Relaxed crystal structures

Mo3Te4 (R-3), relaxed in r2SCAN+D4:
{"group": "R-3", "cell": {"a": 10.283, "c": 11.81}, "sites": [["Mo", "18f", 0.0146, 0.1566, 0.4037], ["Te", "18f", 0.3276, 0.296, 0.4134], ["Te", "6c", 0, 0, 0.2119]]}

Mo3Te3S (R-3), relaxed in r2SCAN+D4:
{"group": "R-3", "cell": {"a": 9.866, "c": 12.178}, "sites": [["Mo", "18f", 0.02, 0.1639, 0.4047], ["Te", "18f", 0.3446, 0.3038, 0.4176], ["S", "6c", 0, 0, 0.2523]]}

MoTeS (Pnma), relaxed in r2SCAN+D4:
{"group": "Pnma", "cell": {"a": 5.856, "b": 3.3, "c": 13.537}, "sites": [["Mo", "4c", 0.2048, 0.25, 0.0049], ["Te", "4c", 0.426, 0.25, 0.6546], ["S", "4c", 0.0816, 0.25, 0.4087]]}

MoTeS (P21/m), relaxed in r2SCAN+D4:
{"group": "P2_1/m", "cell": {"a": 6.281, "b": 3.199, "c": 13.666, "beta": 99.44}, "sites": [["Mo", "2e", 0.1726, 0.25, 0.4928], ["Mo", "2e", 0.6776, 0.25, 0.0068], ["Te", "2e", 0.1051, 0.25, 0.1198], ["S", "2e", 0.3797, 0.25, 0.8732], ["Te", "2e", 0.5199, 0.25, 0.3799], ["S", "2e", 0.972, 0.25, 0.6269]]}

MoTeS (P21/m), relaxed in r2SCAN+D4:
{"group": "P2_1/m", "cell": {"a": 6.277, "b": 3.2, "c": 7.081, "beta": 107.77}, "sites": [["Mo", "2e", 0.3295, 0.25, 0.0138], ["Te", "2e", 0.0201, 0.25, 0.2392], ["S", "2e", 0.4876, 0.25, 0.7462]]}

MoTeSe (P21/m), relaxed in r2SCAN+D4:
{"group": "P2_1/m", "cell": {"a": 6.27, "b": 3.357, "c": 7.174, "beta": 107.09}, "sites": [["Mo", "2e", 0.3266, 0.25, 0.014], ["Te", "2e", 0.0078, 0.25, 0.2243], ["Se", "2e", 0.4895, 0.25, 0.7317]]}

MoTeS (F-43m), relaxed in r2SCAN+D4:
{"group": "F-43m", "cell": {"a": 10.251}, "sites": [["Mo", "16e", 0.4033, 0.4033, 0.4033], ["S", "16e", 0.6288, 0.6288, 0.6288], ["Te", "16e", 0.1294, 0.1294, 0.1294]]}

MoTeS (I-4m2), relaxed in r2SCAN+D4:
{"group": "I-4m2", "cell": {"a": 7.167, "c": 10.454}, "sites": [["Mo", "8i", 0.194, 0, 0.4045], ["S", "8i", 0.2618, 0, 0.6251], ["Te", "8i", 0.2529, 0, 0.1353]]}

MoTeS (Pmma), relaxed in r2SCAN+D4:
{"group": "Pmma", "cell": {"a": 13.613, "b": 3.371, "c": 5.795}, "sites": [["Mo", "2e", 0.25, 0, 0.3641], ["Mo", "2f", 0.25, 0.5, 0.8941], ["Te", "4i", 0.1149, 0, 0.7106], ["S", "4j", 0.1386, 0.5, 0.2142]]}
